Relaxed surfaces of Zr5Hg3 (P4/mmm)

Miller indices refer to the conventional cell with roughly a = 3.2 Å, c = 17.6 Å. A slab's termination, or an adsorbate's site, needn't be the most stable one. Unless it was free, the lattice is the bulk crystal's, which may come from another functional.

A (001) slab (6 Hg and 10 Zr atoms, net moment 0.5 μB), relaxed in r2SCAN:
16
Lattice="4.5049 0 0 0 4.5049 0 0 0 32.2967" pbc="T T F"
Hg 0 0 7.637
Zr 2.252 0 9.709
Zr 0 2.252 9.709
Zr 0 0 11.89
Zr 2.252 2.252 11.859
Hg 2.252 0 14.058
Hg 0 2.252 14.058
Zr 2.252 2.252 16.14
Zr 0 0 16.156
Hg 2.252 0 18.238
Hg 0 2.252 18.238
Zr 0 0 20.438
Zr 2.252 2.252 20.407
Zr 2.252 0 22.588
Zr 0 2.252 22.588
Hg 2.252 2.252 24.66

A (001) slab (3 Hg and 5 Zr atoms, net moment 0.6 μB), relaxed in r2SCAN with the first 4 atoms held:
8
Lattice="3.1854 0 0 0 3.1854 0 0 0 30.1359" pbc="T T F"
Zr 0 0 11.898
Hg 1.593 1.593 14.059
Zr 0 0 16.148
Hg 1.593 1.593 18.237
Hg 0 0 7.61
Zr 1.593 1.593 9.671
Zr 0 0 20.43
Zr 1.593 1.593 22.556

A (104) slab (12 Hg and 20 Zr atoms, net moment 3.1 μB), relaxed in r2SCAN:
32
Lattice="3.1854 0 0 0 21.4831 0 0 0 22.7817" pbc="T T F"
Hg 1.593 0.723 7.445
Hg 0 8.847 7.399
Hg 1.593 16.937 7.466
Zr 1.593 6.17 7.567
Zr 0 14.314 7.63
Zr 0 19.549 7.628
Zr 0 3.484 7.653
Zr 1.593 11.606 7.653
Hg 0 7.033 10.033
Zr 1.593 9.718 10.046
Hg 1.593 20.397 10.041
Zr 0 1.629 10.076
Hg 1.593 15.128 10.136
Zr 0 17.768 10.096
Zr 1.593 4.352 10.181
Zr 0 12.423 10.182
Zr 1.593 7.685 12.601
Hg 1.593 18.392 12.646
Zr 0 21.097 12.6
Zr 1.593 2.319 12.736
Hg 0 5.003 12.749
Zr 0 10.407 12.706
Hg 1.593 13.123 12.741
Zr 0 15.752 12.685
Zr 1.593 0.431 15.129
Zr 0 8.553 15.129
Zr 1.593 5.866 15.215
Zr 0 13.971 15.153
Zr 0 19.206 15.151
Hg 1.593 11.313 15.337
Hg 1.593 16.583 15.315
Hg 0 3.19 15.383

A (103) slab (12 Hg and 20 Zr atoms, net moment 1.7 μB), relaxed in r2SCAN with the first 12 atoms held:
32
Lattice="3.1854 0 0 0 19.761 0 0 0 25.8037" pbc="T T F"
Hg 0 4.489 10.949
Zr 1.593 1.827 11.299
Zr 0 18.86 11.611
Hg 1.593 16.198 11.96
Zr 0 13.599 12.344
Hg 1.593 11 12.727
Zr 0 8.339 13.076
Zr 1.593 5.61 13.389
Hg 0 2.948 13.738
Zr 1.593 0.287 14.087
Zr 0 17.319 14.399
Hg 1.593 14.658 14.748
Zr 0 11.121 7.682
Zr 1.593 8.532 7.924
Hg 0 5.868 8.094
Zr 1.593 3.296 8.573
Zr 0 0.629 8.919
Hg 1.593 17.681 9.085
Hg 1.593 12.633 9.746
Zr 0 15.152 9.66
Zr 0 9.885 10.301
Zr 1.593 7.159 10.638
Zr 0 12.053 15.129
Hg 1.593 9.446 15.435
Zr 0 6.739 15.896
Zr 1.593 4.106 16.178
Hg 0 1.466 16.614
Zr 1.593 18.487 16.768
Zr 0 15.782 17.142
Hg 1.593 13.176 17.62
Zr 0 10.555 17.755
Hg 1.593 7.887 18.227

A (110) slab (15 Hg and 25 Zr atoms, net moment 11.8 μB), relaxed in r2SCAN:
40
Lattice="4.5049 0 0 0 17.2967 0 0 0 24.0097" pbc="T T F"
Hg 0 8.648 7.417
Hg 2.252 2.138 7.47
Zr 0 4.275 7.535
Zr 2.252 6.466 7.53
Zr 2.252 10.83 7.53
Zr 0 13.021 7.535
Hg 2.252 15.159 7.47
Zr 0 0 7.663
Zr 2.252 0 9.732
Zr 2.252 4.265 9.75
Zr 0 6.516 9.72
Hg 2.252 8.648 9.725
Zr 0 10.781 9.72
Zr 2.252 13.031 9.75
Hg 0 2.125 9.775
Hg 0 15.172 9.775
Zr 0 0 12.005
Hg 2.252 2.096 12.005
Zr 0 4.292 12.005
Zr 2.252 6.51 12.005
Hg 0 8.648 12.005
Zr 2.252 10.786 12.005
Zr 0 13.005 12.005
Hg 2.252 15.2 12.005
Hg 0 2.125 14.235
Hg 0 15.172 14.235
Zr 2.252 0 14.278
Zr 2.252 4.265 14.26
Zr 0 6.516 14.29
Hg 2.252 8.648 14.285
Zr 0 10.781 14.29
Zr 2.252 13.031 14.26
Zr 0 0 16.347
Hg 2.252 2.138 16.54
Zr 0 4.275 16.474
Zr 2.252 6.466 16.48
Zr 2.252 10.83 16.48
Zr 0 13.021 16.474
Hg 2.252 15.159 16.54
Hg 0 8.648 16.593
